Relaxed surfaces of La2CuSi2 (C2/m)

Miller indices refer to the conventional cell with roughly a = 11.3 Å, b = 4.3 Å, c = 10.8 Å, beta = 118.0°. A slab's termination, or an adsorbate's site, needn't be the most stable one. Unless it was free, the lattice is the bulk crystal's, which may come from another functional.

A (20-1) slab (4 Cu, 8 La and 8 Si atoms, net moment 1.5 μB), relaxed in r2SCAN:
20
Lattice="4.258 0 0 2.129 9.287 0 0 0 25.1787" pbc="T T F"
La 2.129 5.086 7.953
La 4.258 0.045 8.134
Si 4.258 3.037 8.556
Si 4.258 7.193 8.986
Cu 2.129 2.164 9.29
Cu 4.258 4.977 10.156
Si 4.258 9.237 10.358
Si 2.129 4.098 10.908
La 2.129 7.115 11.311
La 4.258 1.914 11.599
La 4.258 4.709 13.58
La 4.258 8.795 13.868
Si 2.129 2.525 14.271
Si 2.129 6.674 14.821
Cu 4.258 1.646 15.023
Cu 2.129 4.46 15.889
Si 2.129 8.717 16.193
Si 4.258 3.586 16.623
La 4.258 6.579 17.044
La 2.129 1.537 17.226

A (001) slab (4 Cu, 8 La and 8 Si atoms, net moment 1.6 μB), relaxed in r2SCAN with the first 10 atoms held:
20
Lattice="4.258 0 0 2.129 5.7755 0 0 0 32.0452" pbc="T T F"
Si 4.258 1.463 12.829
La 4.258 4.936 12.938
La 2.129 2.553 14.869
Si 4.258 0.25 14.978
Cu 4.258 1.569 17.093
La 4.258 5.023 17.067
Si 2.129 2.399 17.905
Si 4.258 0.171 19.149
Cu 2.129 1.001 19.962
La 4.258 3.322 19.987
La 2.129 4.273 7.817
Si 4.258 1.81 8.335
Cu 2.129 0.877 8.365
Si 4.258 4.889 9.941
Cu 4.258 0.162 10.588
La 2.129 2.514 10.858
Si 2.129 2.318 22.077
La 2.129 5.682 22.159
Si 2.129 1.013 24.102
La 4.258 3.134 24.219

A (31-3) slab (10 Cu, 20 La and 20 Si atoms, net moment 3.8 μB), relaxed in r2SCAN:
50
Lattice="8.6111 0 0 -4.1629 10.4744 0 0 0 27.4636" pbc="T T F"
La 3.441 9.075 7.988
Si 1.622 4.395 8.391
Si -2.295 8.982 8.508
La 4.601 3.674 8.689
Cu 5.306 6.763 8.897
La -0.156 6.924 8.877
Si 6.847 1.45 9.037
La 1.254 1.445 9.141
Cu -0.699 3.762 9.19
Si 2.976 6.313 9.172
Si -2.113 5.335 10.392
La 0.21 10.355 10.392
Si 3.342 10.368 10.806
Cu 2.349 8.004 10.869
Si 3.435 2.678 11.415
La 1.184 4.859 11.4
Cu 4.339 5.117 11.426
La -3.097 8.259 11.418
La 6.591 2.703 11.872
Si 0.235 7.758 12.027
Si 3.263 6.758 12.835
La 1.164 1.267 13.102
Si 4.26 1.264 13.233
Cu -0.748 9.397 13.455
La 2.329 9.585 13.703
La -1.903 6.254 13.76
Cu 1.174 6.443 14.009
Si 0.329 4.101 14.23
La 3.425 4.098 14.361
Si -2.836 9.081 14.628
Si 0.191 8.082 15.436
La 6.609 2.662 15.592
Cu 0.25 0.248 16.038
Si 1.154 2.687 16.048
La 3.523 7.58 16.046
La 3.405 0.506 16.064
Cu -1.923 7.836 16.595
Si 5.695 5.471 16.658
Si 6.702 0.03 17.072
La 0.217 5.484 17.072
Cu 5.288 1.603 18.274
La 3.335 3.92 18.323
Si -2.55 9.526 18.292
Si 6.353 3.915 18.427
La 0.582 8.915 18.586
Cu 3.731 9.077 18.567
La -0.012 1.691 18.775
Si 2.721 6.858 18.956
Si 2.967 0.97 19.073
La 5.596 6.764 19.475

A (311) slab (10 Cu, 20 La and 20 Si atoms, net moment 5.1 μB), relaxed in r2SCAN:
50
Lattice="8.6111 0 0 -0.1408 11.3058 0 0 0 25.8167" pbc="T T F"
La 3.801 4.624 7.848
La 6.683 9.485 7.964
Si 6.827 4.46 8.253
Si 0.277 0.401 8.426
La 0.373 6.595 8.515
Si 5.958 6.648 8.579
Cu 1.564 9.883 8.621
Si 3.896 10.493 8.596
Cu 2.554 1.107 8.683
La 5.855 1.597 8.722
La 0.287 2.923 10.052
La 3.501 7.823 10.2
Si 3.407 2.742 10.252
Si 0.239 8.91 10.376
Si 2.491 5.004 10.643
Cu 6.657 7.923 10.577
Si 5.406 10.222 10.645
Cu 7.703 11.147 10.619
La 5.671 4.773 11.058
La 2.253 11.117 11.246
La 0.284 6.325 12.521
La 5.613 1.373 12.58
Si 0.077 1.127 12.697
Si 5.592 7.326 12.683
Cu 3.375 6.304 12.929
Cu 4.517 9.54 12.887
Si 7.955 3.411 13.12
Si 2.3 8.518 13.134
La 2.42 3.165 13.237
La 7.608 9.519 13.295
La 5.639 4.727 14.571
La 2.221 11.071 14.759
Cu 0.189 4.697 15.197
Si 2.486 5.622 15.171
Cu 1.235 7.921 15.24
Si 5.401 10.84 15.174
Si 7.652 6.934 15.44
Si 4.626 1.796 15.565
La 4.391 8.021 15.616
La 7.746 1.615 15.765
La 2.178 2.941 17.094
Cu 5.478 3.431 17.134
Si 3.996 5.351 17.221
Cu 6.328 5.961 17.196
Si 1.934 9.196 17.238
La 7.518 9.249 17.302
Si 7.756 4.137 17.391
Si 1.206 0.078 17.564
La 1.209 6.359 17.852
La 4.091 11.22 17.969

A (11-3) slab (8 Cu, 16 La and 16 Si atoms, net moment 2.3 μB), relaxed in r2SCAN:
40
Lattice="6.1554 0 0 -2.8781 13.8305 0 0 0 25.3962" pbc="T T F"
La 1.584 0.98 8.238
Cu 0.065 3.731 8.325
Si -1.362 11.841 8.424
La 3.24 5.06 8.588
Si 0.168 5.991 8.83
La 0.074 9.065 8.756
Si 4.787 1.969 8.928
La 1.764 12.637 8.918
Si 3.382 8.003 9.12
Cu 3.392 10.223 9.635
Cu 4.745 6.693 10.606
Si -0.162 0.898 10.811
La 0.15 4.006 11.108
Si -1.598 8.928 11.368
Si 1.849 10.809 11.367
La -1.295 12.14 11.423
La 1.623 7.604 11.454
La 3.119 1.908 11.575
Si 3.4 5.03 11.759
Cu 1.884 13.048 12.21
Cu 3.131 9.695 13.186
Si 4.493 3.883 13.637
La -1.382 7.005 13.821
La 0.114 1.309 13.942
La 0.154 10.603 13.973
Si 3.166 11.934 14.029
Si 0.457 13.815 14.028
La 1.587 4.906 14.288
Si 1.9 8.015 14.586
Cu 3.148 2.22 14.79
Cu 1.623 12.52 15.762
Si 4.511 0.91 16.277
Si 3.105 6.943 16.469
La 3.251 10.106 16.478
Si 1.569 2.921 16.566
La -1.215 13.678 16.64
La 4.653 3.853 16.808
Si 0.221 10.902 16.972
Cu 1.672 5.182 17.071
La 0.153 7.933 17.158

A (112) slab (8 Cu, 16 La and 16 Si atoms, net moment 3.6 μB), relaxed in r2SCAN:
40
Lattice="6.1554 0 0 -1.6698 13.3957 0 0 0 25.661" pbc="T T F"
Si 0.811 2.51 8.03
La 2.978 4.785 8.227
Si 3.031 8.069 8.179
La 4.623 10.715 8.377
Cu -0.069 0.566 8.736
La 0.03 7.394 8.836
Cu 0.041 4.329 9.189
Si 1.782 9.949 9.197
La 1.492 13.11 9.283
Si 4.784 2.446 9.499
Si 4.546 12.694 10.608
Si 1.414 5.313 10.812
La 1.603 2.127 11.063
La 3.201 7.883 11.204
Cu 2.945 11.023 11.165
Cu 4.888 1.207 11.672
La 4.633 4.497 11.778
La 0.049 10.205 11.865
Si 0.24 7.103 12.012
Si 1.662 12.829 12.298
Si 2.959 10.015 13.363
Si -0.105 2.345 13.649
La 4.571 12.639 13.796
La 1.657 4.951 13.883
Cu 1.402 8.241 13.989
La 3.089 1.565 14.457
Cu 1.676 11.82 14.496
La 4.687 7.321 14.598
Si 4.876 4.135 14.849
Si 0.074 10.15 15.053
Si 1.506 7.002 16.162
La 3.129 9.734 16.378
Cu 0.094 5.119 16.472
Si 2.838 12.895 16.464
La 0.105 2.054 16.825
Cu 0.204 8.883 16.925
La -0.002 12.129 17.284
La 3.312 4.663 17.434
Si 3.26 1.379 17.482
Si -0.676 6.938 17.631

A (11-2) slab (8 Cu, 16 La and 16 Si atoms, net moment 3 μB), relaxed in r2SCAN:
40
Lattice="6.1554 0 0 -1.4054 11.1833 0 0 0 28.5397" pbc="T T F"
Si 4.95 5.425 8.338
La 1.524 6.769 8.303
Si 0.175 9.397 8.646
La 1.576 1.181 9.153
La 3.274 10.007 9.235
Cu 4.878 7.51 9.34
Cu -0.159 3.728 9.507
Si 4.819 1.79 10.105
La 3.032 4.566 10.527
Si -0.137 5.787 10.676
Si 3.285 7.636 11.129
La 0.164 8.881 11.631
Si 6.035 0.34 11.683
La 0.093 3.331 12.546
Cu 3.371 9.568 12.538
Cu 4.598 6.158 12.642
La 3.117 1.106 12.656
Si 3.366 4.143 13.513
La 1.693 6.801 13.713
Si 4.618 8.096 14.113
Si 1.87 9.827 14.426
La -1.361 11.123 14.827
Si 4.526 2.597 15.027
Cu 3.295 0.582 15.898
La 4.775 5.634 15.884
La 1.644 3.41 15.994
Cu 3.116 8.356 16.001
Si 1.858 6.401 16.856
La 0.168 9.042 16.908
Si 3.202 10.288 17.411
Si 1.874 0.954 17.864
La 4.861 2.174 18.013
Si 3.073 4.951 18.435
Cu 1.897 3.013 19.033
Cu 1.61 10.414 19.199
La 3.213 7.917 19.305
La 0.161 5.559 19.387
Si 0.157 8.526 19.894
Si 2.942 1.315 20.202
La -1.193 11.155 20.237

A (312) slab (12 Cu, 24 La and 24 Si atoms, net moment 4.3 μB), relaxed in r2SCAN with the first 20 atoms held:
60
Lattice="8.6111 0 0 3.0174 13.1578 0 0 0 26.8659" pbc="T T F"
La 3.369 6.072 11.834
Si 2.462 3.059 11.874
La 5.586 2.783 11.993
Cu 6.505 5.881 12.059
Si 8.641 7.03 12.066
Si 5.567 8.064 12.793
Cu 7.703 9.213 12.8
La 8.623 12.311 12.866
La 2.228 9.022 13.025
Si 3.135 12.035 12.985
La 8.822 4.041 13.841
Si 7.915 1.027 13.881
La 2.428 0.751 14
Cu 3.347 3.849 14.066
Si 5.483 4.998 14.073
Si 2.409 6.033 14.8
Cu 4.545 7.181 14.807
La 5.464 10.279 14.873
La 7.681 6.99 15.032
Si 8.588 10.003 14.992
La 9.869 9.962 7.842
Si 9.326 7.043 8.023
La 3.565 6.926 8.06
Cu 4.704 10.3 8.586
Si 7.031 10.897 8.643
Si 3.271 12.149 8.692
La 3.437 3.106 8.912
La 5.818 0.089 9.135
Si 6.424 3.014 9.069
Cu 5.532 12.777 9.114
La 6.681 7.98 9.727
La 8.746 4.9 9.915
Si 5.574 5.091 9.871
Si 3.427 9.001 10.111
Cu 9.813 8.05 10.193
Si 8.572 10.238 10.612
Cu 10.866 11.166 10.734
La 8.831 1.155 10.778
Si 3.354 0.892 11
La 5.443 10.999 11.387
La 5.607 2.063 15.479
Si 7.696 12.17 15.866
Cu 8.795 1.896 16.132
La 10.83 11.907 16.088
Si 2.478 2.824 16.254
Cu 1.237 5.012 16.673
Si 7.623 4.061 16.755
Si 5.476 7.972 16.995
La 2.304 8.162 16.951
La 4.369 5.082 17.139
La 5.233 12.973 17.731
Cu 5.518 0.285 17.752
Si 4.626 10.049 17.796
La 7.613 9.957 17.954
Si 7.779 0.913 18.174
Si 4.02 2.166 18.223
Cu 6.346 2.762 18.28
Si 1.724 6.019 18.843
La 7.486 6.136 18.806
La 1.181 3.101 19.024

A (001) slab (4 Cu, 8 La and 8 Si atoms, net moment 1.1 μB), relaxed in r2SCAN:
20
Lattice="4.258 0 0 2.129 5.7755 0 0 0 32.2041" pbc="T T F"
La 4.258 1.449 7.777
Si 4.258 5.168 8.041
La 2.129 4.095 10.023
Cu 2.129 0.69 10.097
Si 4.258 1.534 10.821
Si 4.258 5.065 12.128
Cu 4.258 0.127 12.906
La 2.129 2.454 12.919
Si 4.258 1.468 15.023
La 4.258 4.938 15.143
La 2.129 2.55 17.061
Si 4.258 0.245 17.181
Cu 4.258 1.586 19.298
La 4.258 5.035 19.285
Si 2.129 2.424 20.076
Si 4.258 0.179 21.383
Cu 2.129 1.023 22.107
La 4.258 3.394 22.181
Si 2.129 2.321 24.163
La 4.258 0.264 24.427

A (114) slab (12 Cu, 24 La and 24 Si atoms, net moment 2.9 μB), relaxed in r2SCAN:
60
Lattice="6.1554 0 0 1.2757 19.9543 0 0 0 26.607" pbc="T T F"
Si 2.129 3.586 8.135
La 5.132 2.508 8.284
Si 6.521 13.914 8.302
La 1.579 11.066 8.541
La 3.233 6.202 8.819
Cu 4.562 12.633 8.844
La 1.385 16.619 8.899
Si 0.532 4.889 9.457
Si 2.621 13.786 9.485
Cu 4.7 15.149 9.479
Si 7.342 19.767 9.505
Si 4.673 10.444 9.556
La 4.502 18.699 10.142
Cu 3.04 8.987 10.273
La 6.243 7.817 10.451
La 1.745 2.173 10.698
Si 4.898 1.231 11.128
Cu 3.168 11.997 11.223
La 6.231 13.001 11.226
Si 5.884 16.162 11.41
Si 1.521 10.261 11.611
Cu 1.526 5.334 11.671
Si 3.14 7.083 11.65
La 4.76 4.247 11.954
La 3.002 15.172 12.184
La 1.498 18.605 12.352
La 4.62 9.635 12.877
Si 4.784 17.614 13.056
Cu 6.097 1.788 13.344
Si 1.545 3.632 13.339
Si 6.285 6.667 13.268
Cu 1.733 8.51 13.263
Si 4.322 12.639 13.551
La 3.21 0.663 13.73
La 1.453 11.648 14.255
La 6.104 15.081 14.423
La 3.07 6.052 14.653
Cu 6.304 4.965 14.936
Si 0.154 0.037 14.996
Si 4.691 3.215 14.957
Si 3.222 14.091 15.197
La 2.875 17.252 15.381
Cu 5.938 18.256 15.384
Si 2.933 9.067 15.479
La 6.086 8.125 15.909
La 1.587 2.481 16.156
Cu 4.79 1.311 16.334
La 4.604 11.554 16.465
Si 1.143 5.41 17.15
Si 1.764 10.486 17.102
Cu 4.406 15.104 17.128
Si 6.485 16.467 17.122
Si 4.434 19.809 17.051
La 1.566 13.634 17.708
La 4.597 4.097 17.788
Cu 4.544 17.62 17.763
La 1.372 19.187 18.066
La 2.699 7.79 18.323
Si 2.586 16.339 18.305
Si 5.702 6.713 18.472
